Relaxed structures from a DFT study of the aqueous cleavage of the In-O bond of In(OH)2(H2O)-OSi(OH)3 (a cluster model of a silicate of In) by OH⁻; 3 further explicit waters, hydrolysis

They can include metastable forms and fragments. Learned potentials proposed many of the starting structures.

The reactants' complex (14 H, 1 In, 11 O and 1 Si atoms, charge -1, singlet), relaxed in B3LYP-D4 in a continuum of water:
27
pbc="F F F"
O 0.645 2.787 1.134
Si -0.215 2.365 -0.21
O 0.621 2.663 -1.588
O -1.491 3.414 -0.273
O -0.653 0.811 -0.125
In 0.431 -0.837 -0.928
O -0.543 -2.214 -2.164
O 2.18 -1.026 0.217
O 1.359 0.321 -2.482
O -0.473 -2.162 0.755
O -2.551 -3.161 -0.742
O -0.928 -0.075 2.437
O 1.81 0.584 2.281
H 1.126 2.048 1.583
H 0.945 1.814 -2.038
H -1.973 3.569 0.553
H -0.595 -1.869 -3.068
H 2.927 -0.699 -0.306
H 2.021 -0.04 1.517
H 0.965 0.097 -3.338
H -0.704 -1.554 1.503
H -1.901 -2.802 -1.416
H -3.315 -2.566 -0.781
H -0.974 0.345 1.54
H 0.003 0.1 2.686
H -1.323 -2.541 0.422
H 2.606 0.626 2.831

The products' complex (14 H, 1 In, 11 O and 1 Si atoms, charge -1, singlet), relaxed in B3LYP-D4 in a continuum of water:
27
pbc="F F F"
O -0.516 0.499 2.754
Si 0.908 -0.276 2.54
O 1.712 -0.32 3.971
O 1.794 0.512 1.398
O 0.734 -1.846 2.146
In -1.747 -0.866 -0.815
O -1.454 -0.015 -2.701
O -3.45 -2.019 -0.635
O -1.782 0.799 0.464
O -0.163 -2.092 -0.286
O 0.931 1.091 -2.589
O 0.435 2.246 -0.108
O 2.28 -0.818 -1.086
H -1.073 0.631 1.928
H 1.949 0.522 4.384
H 1.329 1.225 0.87
H -1.534 -0.697 -3.386
H 0.347 -2.003 1.22
H -2.663 1.203 0.487
H 2.235 -0.404 -0.199
H 0.655 -1.753 -0.71
H 0.023 0.676 -2.729
H 1.162 1.54 -3.416
H -0.45 1.827 0.056
H 0.665 1.959 -1.021
H 1.899 -0.138 -1.686
H -4.227 -1.481 -0.85
